Relaxed crystal structures

Na3LaBi2 (P-3m1), relaxed in r2SCAN:
{"group": "P-3m1", "cell": {"a": 5.113, "c": 7.9}, "sites": [["Na", "1a", 0, 0, 0], ["Na", "2d", "1/3", "2/3", 0.1582], ["La", "1b", 0, 0, 0.5], ["Bi", "2d", "1/3", "2/3", 0.7273]]}

K3LaBi2 (Ibam), relaxed in r2SCAN:
{"group": "Ibam", "cell": {"a": 17.109, "b": 8.473, "c": 7.945}, "sites": [["La", "4a", 0, 0, 0.25], ["K", "4b", 0.5, 0, 0.25], ["K", "8j", 0.31, 0.2921, 0], ["Bi", "8j", 0.1074, 0.2105, 0]]}

Cs2LiLaBi2 (Ibam), no spin, relaxed in r2SCAN:
{"group": "Ibam", "cell": {"a": 7.765, "b": 17.501, "c": 7.91}, "sites": [["Cs", "8j", 0.2166, 0.178, 0], ["Li", "4a", 0, 0, 0.25], ["La", "4b", 0.5, 0, 0.25], ["Bi", "8j", 0.2441, 0.9082, 0]]}

K2LiLaBi2 (P-4m2), relaxed in r2SCAN:
{"group": "P-4m2", "cell": {"a": 5.211, "c": 8.557}, "sites": [["La", "1a", 0, 0, 0], ["Li", "1b", 0.5, 0.5, 0], ["Bi", "2g", 0, 0.5, 0.2123], ["K", "2g", 0, 0.5, 0.6386]]}

Rb2LiLaBi2 (P-4m2), relaxed in r2SCAN:
{"group": "P-4m2", "cell": {"a": 5.301, "c": 8.753}, "sites": [["La", "1a", 0, 0, 0], ["Li", "1b", 0.5, 0.5, 0], ["Bi", "2g", 0, 0.5, 0.2019], ["Rb", "2g", 0, 0.5, 0.6409]]}

Cs2LiLaBi2 (P42/nmc), relaxed in r2SCAN:
{"group": "P4_2/nmc", "origin": 1, "cell": {"a": 5.386, "c": 18.077}, "sites": [["La", "2a", 0, 0, 0], ["Li", "2b", 0, 0, 0.5], ["Bi", "4d", 0, 0.5, 0.0952], ["Cs", "4d", 0, 0.5, 0.3203]]}

Cs2LiLaBi2 (P3m1), relaxed in r2SCAN:
{"group": "P3m1", "cell": {"a": 5.075, "c": 13.792}, "sites": [["La", "1a", 0, 0, 0], ["Bi", "1b", "1/3", "2/3", 0.1493], ["Bi", "1c", "2/3", "1/3", 0.8912], ["Li", "1c", "2/3", "1/3", 0.1236], ["Cs", "1a", 0, 0, 0.3307], ["Cs", "1b", "1/3", "2/3", 0.7223]]}
